Relaxed surfaces of Ni5Pd7 (C2/m)

Miller indices refer to the conventional cell with roughly a = 13.7 Å, b = 2.7 Å, c = 10.9 Å, beta = 126.5°. A slab's termination, or an adsorbate's site, needn't be the most stable one. Unless it was free, the lattice is the bulk crystal's, which may come from another functional.

A (001) slab (10 Ni and 14 Pd atoms, net moment 14.1 μB), relaxed in r2SCAN with the first 12 atoms held:
24
Lattice="2.7167 0 0 -1.3583 6.8012 0 0 0 29.6163" pbc="T T F"
Ni 1.358 0.871 11.626
Pd 0 3.164 11.589
Ni 1.358 5.457 11.553
Pd 0 0.029 13.732
Ni 0 4.683 13.656
Pd 1.358 2.442 13.77
Pd 1.358 4.18 15.846
Ni 0 6.327 15.943
Pd 0 1.673 16.039
Pd 0 3.411 18.115
Ni 1.358 1.17 18.229
Pd 1.358 5.825 18.153
Pd 0 4.682 7.153
Ni 0 0.055 7.336
Pd 1.358 2.201 7.285
Pd 1.358 3.885 9.408
Ni 0 1.659 9.499
Pd 0 6.294 9.473
Ni 0 4.983 20.235
Ni 0 0.425 20.325
Pd 1.358 2.689 20.307
Ni 1.358 4.229 22.299
Pd 0 6.394 22.364
Pd 0 2.006 22.539

A (310) slab (25 Ni and 35 Pd atoms, net moment 35.8 μB), relaxed in r2SCAN:
60
Lattice="7.9286 0 0 -2.501 9.294 0 0 0 23.1949" pbc="T T F"
Pd -0.262 1.709 7.137
Pd 1.245 4.008 7.211
Pd -0.059 6.324 7.192
Pd 3.771 8.508 7.197
Pd -1.389 8.612 7.155
Pd 2.595 1.589 7.255
Ni 5.114 1.617 7.297
Pd 4.007 3.981 7.314
Ni 6.532 4.087 7.312
Ni 1.207 8.548 7.323
Ni 2.547 6.285 7.413
Ni 5.157 6.281 7.379
Ni 2.328 0.04 9.36
Pd 4.896 0.039 9.386
Pd 7.647 0.126 9.387
Ni 3.734 2.436 9.374
Pd 6.307 2.508 9.357
Pd -0.144 4.799 9.434
Ni 5.127 4.861 9.43
Pd -1.462 7.113 9.405
Ni 3.784 7.137 9.441
Pd 1.185 2.407 9.476
Pd 2.592 4.832 9.516
Ni 1.168 7.07 9.475
Pd 3.461 0.895 11.481
Pd 4.871 3.321 11.495
Ni 0.932 0.833 11.583
Pd 6.248 0.934 11.601
Ni 2.344 3.262 11.597
Pd 6.367 5.589 11.594
Ni 3.755 5.69 11.612
Ni -0.201 7.892 11.588
Ni 2.387 7.925 11.607
Pd 5.057 7.909 11.597
Pd -0.184 3.202 11.7
Pd 1.226 5.628 11.714
Pd 2.095 1.691 13.679
Pd 3.502 4.116 13.719
Ni 1.018 8.747 13.719
Ni -0.44 1.663 13.764
Pd 4.831 1.724 13.761
Pd 6.308 4.016 13.838
Ni 0.953 4.087 13.821
Pd 4.969 6.398 13.808
Pd -0.209 6.484 13.809
Ni 2.359 6.484 13.835
Ni -1.598 8.68 13.754
Pd 3.648 8.704 13.79
Ni 2.14 0.238 15.782
Ni 7.459 0.242 15.816
Ni 6.083 2.436 15.883
Pd 0.68 2.542 15.881
Ni -0.427 4.906 15.898
Pd 2.092 4.934 15.94
Ni 0.979 7.269 15.872
Pd 4.746 0.199 16.003
Pd 3.442 2.515 15.984
Pd 3.575 7.205 16.04
Pd -1.585 7.31 15.998
Pd 4.949 4.814 16.058

A (40-3) slab (40 Ni and 56 Pd atoms, net moment 56 μB), relaxed in r2SCAN:
96
Lattice="2.7167 0 0 0 38.119 0 0 0 26.7074" pbc="T T F"
Pd 1.358 35.701 7.538
Ni 0 37.854 7.456
Pd 0 16.852 7.732
Ni 0 12.574 7.876
Ni 1.358 14.66 7.872
Ni 1.358 31.441 7.921
Ni 0 33.537 7.859
Pd 1.358 10.378 8.122
Pd 0 29.272 8.181
Pd 0 7.988 8.357
Pd 1.358 26.871 8.463
Pd 1.358 5.679 8.689
Pd 0 24.553 8.72
Pd 0 3.317 8.844
Pd 1.358 22.211 8.904
Pd 0 19.802 9.113
Pd 1.358 0.967 9.15
Ni 0 36.736 9.518
Ni 1.358 17.667 9.696
Ni 0 15.468 9.843
Ni 1.358 34.468 9.753
Pd 1.358 13.168 9.93
Pd 0 32.172 9.949
Ni 0 10.924 10.187
Ni 1.358 29.945 10.211
Pd 1.358 8.714 10.597
Ni 1.358 25.494 10.728
Pd 0 27.753 10.673
Ni 1.358 4.228 10.788
Ni 0 6.442 10.77
Ni 0 23.207 10.872
Pd 1.358 21.003 11.319
Pd 0 2.065 11.375
Pd 0 18.665 11.642
Pd 1.358 37.766 11.557
Pd 0 35.46 11.776
Pd 1.358 16.39 11.936
Pd 0 14.107 12.111
Pd 1.358 33.175 12.089
Pd 1.358 11.699 12.222
Pd 0 30.733 12.243
Ni 0 9.493 12.579
Ni 1.358 28.509 12.649
Ni 1.358 7.228 12.701
Ni 0 26.307 12.818
Pd 0 4.914 12.862
Pd 1.358 24.067 12.888
Ni 0 21.851 13.279
Ni 1.358 2.739 13.428
Pd 0 0.523 13.82
Pd 1.358 19.676 13.845
Ni 1.358 36.402 13.89
Ni 0 17.362 14.006
Ni 1.358 15.097 14.128
Ni 0 34.2 14.058
Pd 0 12.892 14.486
Pd 1.358 31.976 14.464
Pd 1.358 10.483 14.596
Pd 0 29.534 14.618
Pd 0 8.2 14.771
Pd 1.358 27.249 14.931
Pd 1.358 5.925 15.065
Pd 0 24.943 15.15
Pd 1.358 22.525 15.333
Pd 0 3.587 15.389
Ni 1.358 1.383 15.836
Ni 1.358 18.148 15.937
Ni 0 20.363 15.919
Pd 1.358 34.956 16.034
Ni 0 37.215 15.979
Pd 0 15.876 16.11
Ni 1.358 13.666 16.521
Ni 0 32.764 16.497
Pd 0 11.422 16.777
Pd 1.358 30.537 16.759
Ni 1.358 9.122 16.864
Ni 0 6.923 17.011
Ni 0 28.241 16.955
Ni 1.358 25.973 17.189
Pd 1.358 4.788 17.595
Pd 0 23.623 17.557
Pd 0 2.379 17.803
Pd 1.358 21.273 17.864
Pd 1.358 0.037 17.988
Pd 0 18.911 18.018
Pd 0 35.838 18.244
Pd 1.358 16.602 18.351
Pd 1.358 33.437 18.527
Pd 0 14.212 18.585
Ni 0 9.93 18.835
Ni 1.358 12.016 18.832
Ni 1.358 29.172 18.849
Ni 0 31.268 18.786
Pd 1.358 7.738 18.975
Pd 0 27.008 19.169
Ni 1.358 24.855 19.251

A (20-1) slab (10 Ni and 14 Pd atoms, net moment 14.1 μB), relaxed in r2SCAN with the first 9 atoms held:
24
Lattice="2.7167 0 0 1.3583 8.7194 0 0 0 27.2179" pbc="T T F"
Ni 1.358 0.37 11.137
Pd 2.717 2.604 11.519
Ni 1.358 4.753 12.245
Ni 2.717 6.896 12.903
Pd 2.717 0.391 13.287
Pd 1.358 2.698 13.931
Pd 2.717 4.914 14.533
Pd 1.358 7.131 15.135
Pd 1.358 0.719 15.779
Pd 2.717 2.25 7.225
Pd 1.358 4.496 7.831
Pd 2.717 6.71 8.38
Pd 2.717 0.261 8.977
Ni 1.358 2.478 9.36
Ni 2.717 4.7 10.046
Pd 1.358 6.865 10.775
Ni 2.717 2.926 16.208
Ni 1.358 5.045 16.822
Pd 2.717 7.288 17.483
Ni 2.717 0.793 17.943
Pd 1.358 2.994 18.424
Ni 2.717 5.16 18.896
Ni 1.358 7.11 19.608
Pd 1.358 0.527 20.028
